Relaxed structures from a DFT study of the etch step (*Si)SiCl3 + *Si-Cl → *Si-*Si + SiCl4(g), where the two that stay were already bonded before the step (SiCl4 leaving, with a neighbour's Cl; once the site has reacted with 2 HCl) on Si(100)-(2×1), with one Cl on each dimer atom

They can include metastable forms and reference structures, such as a clean host or a free molecule. Learned potentials proposed many of the starting structures, and made any amorphous part.

A slab (Cl6H18Si55), relaxed in r2SCAN+rVV10 with the first 32 atoms held:
79
Lattice="10.8715 0 0 0 10.8715 0 0 0 27.5" pbc="T T F"
H 0.805 0.805 6.004
H 6.24 0.804 6
H 1.913 1.913 6.004
H 7.35 1.914 6
H 3.523 3.523 6.004
H 8.958 3.522 6
H 4.63 4.63 6.004
H 10.068 4.632 6
H 0.804 6.24 6
H 6.241 6.241 6.004
H 1.914 7.35 6
H 7.348 7.348 6.004
H 3.522 8.958 6
H 8.959 8.959 6.004
H 4.632 10.068 6
H 10.066 10.066 6.004
Si 0 0 6.927
Si 5.436 0 6.927
Si 2.718 2.718 6.927
Si 8.154 2.718 6.927
Si 0 5.436 6.927
Si 5.436 5.436 6.927
Si 2.718 8.154 6.927
Si 8.154 8.154 6.927
Si 4.077 1.359 8.286
Si 9.513 1.359 8.286
Si 1.359 4.077 8.286
Si 6.795 4.077 8.286
Si 4.077 6.795 8.286
Si 9.513 6.795 8.286
Si 1.359 9.513 8.286
Si 6.795 9.513 8.286
Si 8.135 0.023 9.641
Si 5.455 2.697 9.641
Si 10.863 2.73 9.643
Si 8.162 5.415 9.646
Si 2.698 5.456 9.641
Si 0.022 8.139 9.646
Si 5.421 8.168 9.638
Si 2.733 10.861 9.644
Si 4.08 4.079 10.924
Si 6.782 6.792 10.948
Si 9.516 9.528 10.933
Si 1.39 1.39 10.955
Si 4.094 9.521 11.048
Si 6.794 1.355 11.069
Si 9.509 4.061 11.052
Si 1.356 6.791 11.068
Si 10.87 0.041 12.273
Si 2.749 2.752 12.303
Si 5.402 5.431 12.272
Si 8.156 8.159 12.251
Si 10.858 5.408 12.434
Si 2.737 8.17 12.426
Si 8.149 2.716 12.462
Si 5.461 10.85 12.468
Si 4.06 1.406 13.714
Si 1.421 4.059 13.72
Si 6.741 4.148 13.709
Si 4.138 6.786 13.72
Si 9.458 6.833 13.686
Si 1.322 9.573 13.684
Si 9.468 1.258 13.799
Si 6.877 9.436 13.762
Si 0.584 2.154 14.501
H 3.297 5.944 14.622
Si 2.243 0.498 14.885
Si 7.665 5.938 14.926
Si 5.944 7.645 14.947
Si 10.444 8.584 14.884
Si 5.232 2.943 15.034
Si 8.71 10.252 15.005
H 4.281 3.871 15.698
Cl 6.263 1.934 16.503
Cl 0.174 7.998 16.768
Cl 2.609 0.137 16.881
Cl 8.162 5.409 16.859
Cl 5.422 8.127 16.883
Cl 8.478 10.509 17.037

A slab (Cl6H18Si55), relaxed in r2SCAN+rVV10 with the first 32 atoms held:
79
Lattice="10.8715 0 0 0 10.8715 0 0 0 27.5" pbc="T T F"
H 0.805 0.805 6.004
H 6.24 0.804 6
H 1.913 1.913 6.004
H 7.35 1.914 6
H 3.523 3.523 6.004
H 8.958 3.522 6
H 4.63 4.63 6.004
H 10.068 4.632 6
H 0.804 6.24 6
H 6.241 6.241 6.004
H 1.914 7.35 6
H 7.348 7.348 6.004
H 3.522 8.958 6
H 8.959 8.959 6.004
H 4.632 10.068 6
H 10.066 10.066 6.004
Si 0 0 6.927
Si 5.436 0 6.927
Si 2.718 2.718 6.927
Si 8.154 2.718 6.927
Si 0 5.436 6.927
Si 5.436 5.436 6.927
Si 2.718 8.154 6.927
Si 8.154 8.154 6.927
Si 4.077 1.359 8.286
Si 9.513 1.359 8.286
Si 1.359 4.077 8.286
Si 6.795 4.077 8.286
Si 4.077 6.795 8.286
Si 9.513 6.795 8.286
Si 1.359 9.513 8.286
Si 6.795 9.513 8.286
Si 8.135 0.018 9.645
Si 5.471 2.687 9.644
Si 10.859 2.736 9.641
Si 8.154 5.425 9.641
Si 2.695 5.46 9.635
Si 0.021 8.129 9.647
Si 5.418 8.171 9.639
Si 2.736 10.862 9.646
Si 4.098 4.095 10.897
Si 9.517 9.516 10.929
Si 1.364 1.376 10.953
Si 9.486 4.059 11.043
Si 6.778 6.797 10.951
Si 6.805 1.35 11.091
Si 1.367 6.789 11.079
Si 4.091 9.522 11.054
Si 10.849 0.028 12.262
Si 2.803 2.745 12.259
Si 5.408 5.429 12.273
Si 8.151 8.161 12.255
Si 10.84 5.417 12.438
Si 2.724 8.19 12.44
Si 8.176 2.703 12.489
Si 5.445 10.854 12.481
Si 1.073 3.632 13.495
Si 4.016 1.393 13.734
Si 6.741 4.135 13.711
Si 4.12 6.778 13.708
Si 9.44 6.837 13.71
Si 1.307 9.606 13.693
Si 9.61 1.316 13.796
Si 6.876 9.446 13.769
H 3.26 5.91 14.571
Si 2.166 0.551 14.93
Si 7.647 5.929 14.937
Si 10.426 8.61 14.884
Si 5.203 2.947 15.022
Si 5.932 7.64 14.952
Si 8.72 10.319 14.979
Si 0.45 2.24 15.172
H 4.233 3.901 15.625
Cl 6.187 1.99 16.551
Cl 0.14 8.03 16.775
Cl 2.779 10.842 16.824
Cl 8.145 5.403 16.866
Cl 5.422 8.097 16.894
Cl 8.473 10.572 17.01
